Relaxed point defects in Sr2GeO4 (P21/c)

Each is one defect in a periodic cell, named by the atoms that it adds and removes. Nearby atoms may have rearranged, and its site needn't be the most stable one. Unless it was free, the lattice is the bulk crystal's, which may come from another functional.

One O vacancy (Ge16O63Sr32), relaxed in HSE06:
111
Lattice="0.8222 7.2199 9.9079 -0.8222 7.2199 -9.9079 -11.7283 -7.2199 -0.0115" pbc="T T T"
O -2.756 6.01 -9.19
O -9.551 1.739 -8.105
Sr -7.791 3.605 -7.936
O -12.184 -1.8 -6.88
O -6.307 5.424 -6.899
Sr -2.201 7.27 -6.947
O -3.502 4.846 -6.333
Ge -10.834 -1.574 -5.789
Ge -4.972 5.658 -5.783
O -7.238 2.37 -5.698
Sr -10.624 2.461 -5.746
Sr -4.733 2.489 -5.676
O -1.413 9.608 -5.663
O -10.518 0.111 -5.551
O -4.661 7.339 -5.52
O -7.917 -0.119 -4.376
O -2.043 7.105 -4.358
Sr -7.819 4.728 -4.297
Sr -1.956 4.734 -4.291
O -5.305 4.829 -4.25
O -11.166 -2.389 -4.248
Ge -7.59 1.568 -4.156
Ge -1.731 8.792 -4.123
O -9.065 2.396 -3.639
O -3.202 2.383 -3.622
O -3.203 9.607 -3.578
Sr -10.332 -0.001 -2.998
Sr -4.461 -0.01 -2.963
O -6.256 1.8 -3.039
Sr -4.476 7.192 -2.958
O -0.388 9.034 -3.023
Sr -10.594 -3.679 -2.098
Sr -10.609 3.613 -2.016
Sr -4.76 3.586 -2.01
O -8.822 5.43 -1.963
O -8.869 -1.821 -1.91
O -2.923 5.338 -1.926
O -6.007 5.983 -1.38
O -0.163 13.239 -1.395
O -6.044 -1.187 -1.35
O -0.142 6.063 -1.345
Ge -7.504 -2.031 -0.825
Ge -7.491 5.184 -0.846
Ge -1.585 5.194 -0.806
Ge -1.621 12.421 -0.826
Sr -7.267 1.136 -0.714
O -3.842 1.246 -0.737
Sr -1.297 1.156 -0.672
O -9.769 1.25 -0.747
O -3.883 8.439 -0.737
Sr -1.388 8.374 -0.699
O -7.157 -3.712 -0.609
O -7.173 3.499 -0.604
Sr -7.374 8.362 -0.64
O -1.291 10.736 -0.598
O -1.076 3.557 -0.507
Sr -10.353 -1.063 0.631
O -4.542 3.724 0.564
O -10.412 3.776 0.559
O -4.551 10.94 0.568
O -7.885 -1.247 0.717
Sr -4.442 -1.126 0.673
O -7.814 6 0.693
O -1.968 6.001 0.722
Sr -4.481 6.101 0.674
Sr -10.324 6.241 0.688
Ge -10.141 -4.921 0.777
Ge -4.234 2.036 0.799
Ge -10.091 2.09 0.784
Ge -4.224 9.255 0.799
O -11.544 1.236 1.333
O -5.709 1.205 1.306
O -5.689 8.437 1.347
O -11.562 -5.942 1.381
O -8.747 1.83 1.884
O -2.926 1.81 1.946
O -2.876 9.032 1.902
Sr -6.983 3.649 1.963
Sr -1.192 3.615 2.047
Sr -1.114 10.885 1.967
O -11.3 -1.832 2.892
Sr -7.263 0.022 2.928
Sr -7.267 7.256 2.94
Sr -1.386 7.25 2.946
O -5.483 5.417 3.027
O -8.534 -2.417 3.565
O -8.542 4.829 3.576
O -2.673 4.839 3.617
Ge -10.012 -1.59 4.071
Ge -4.15 5.66 4.141
O -6.418 2.377 4.199
Sr -9.792 2.472 4.197
O -0.577 9.596 4.202
O -9.712 0.101 4.298
Sr -3.925 2.483 4.278
O -3.827 7.343 4.371
O -7.104 -0.12 5.487
O -1.209 7.097 5.511
O -10.381 -2.384 5.61
Sr -6.996 4.732 5.614
Ge -6.763 1.559 5.735
Sr -1.147 4.731 5.687
O -4.49 4.847 5.68
Ge -0.911 8.787 5.744
O -8.241 2.386 6.247
O 0.43 9.039 6.843
Sr -9.518 -0.019 6.899
O -5.439 1.794 6.858
Sr -3.949 3.573 7.919
O -2.166 5.414 7.999
O -9.06 1.29 9.136
